Relaxed structures from a DFT study of one Mo atom on free-standing graphene with a single C vacancy, at 4% biaxial tension

They can include metastable forms and reference structures, such as a clean host or a free molecule. Learned potentials proposed many of the starting structures, and made any amorphous part.

A slab (C71Mo), relaxed in r2SCAN+rVV10:
72
Lattice="15.3176 0 0 -7.6588 13.2655 0 0 0 14" pbc="T T F"
C 7.657 0.001 6.348
C -2.56 5.909 6.347
C -0.002 5.912 6.349
C 2.557 5.909 6.348
C -1.28 6.642 6.345
C 1.277 6.642 6.345
C 3.829 6.632 6.348
C 11.485 6.632 6.348
C -3.822 8.095 6.348
C -1.276 8.108 6.342
C 1.272 8.108 6.342
C 3.819 8.095 6.348
C -2.548 8.838 6.345
C -0.002 8.844 6.342
C 2.544 8.838 6.345
C -0.002 10.315 6.342
C 2.538 10.31 6.35
C -1.27 11.052 6.345
C 1.266 11.052 6.345
C -1.264 12.527 6.348
C 1.26 12.527 6.348
C 5.135 0.001 6.358
C 10.179 0 6.358
C 2.573 1.487 6.448
C 5.118 1.476 6.366
C 7.657 1.475 6.352
C 10.196 1.476 6.365
C 12.741 1.487 6.447
C 3.838 2.217 6.385
C 6.385 2.214 6.356
C 8.929 2.214 6.356
C 11.475 2.217 6.385
C -1.298 3.733 6.377
C 1.295 3.733 6.377
C 3.836 3.696 6.365
C 6.384 3.687 6.356
C 8.93 3.687 6.356
C 11.478 3.696 6.365
C 2.567 4.449 6.358
C 5.109 4.425 6.356
C 7.657 4.422 6.355
C 10.205 4.425 6.356
C 12.747 4.449 6.358
C -0.002 4.454 6.368
C 5.105 5.895 6.352
C 7.657 5.892 6.356
C 10.209 5.895 6.351
C 6.381 6.627 6.356
C 8.933 6.627 6.356
C 6.376 8.094 6.366
C 8.938 8.094 6.366
C 5.089 8.817 6.358
C 7.657 8.831 6.386
C 10.225 8.817 6.359
C -5.076 10.277 6.378
C -2.541 10.31 6.35
C 5.073 10.276 6.378
C 7.657 10.293 6.448
C -3.804 11.039 6.37
C 3.8 11.039 6.369
C -3.78 12.522 6.378
C 3.776 12.522 6.378
C -1.303 2.282 6.459
C 1.299 2.282 6.459
C -6.335 10.998 6.46
C 6.331 10.998 6.459
C -5.034 13.251 6.46
C 5.03 13.251 6.459
C -0.002 1.661 6.626
C -6.222 12.435 6.628
C 6.219 12.435 6.627
Mo 15.314 0.001 7.658
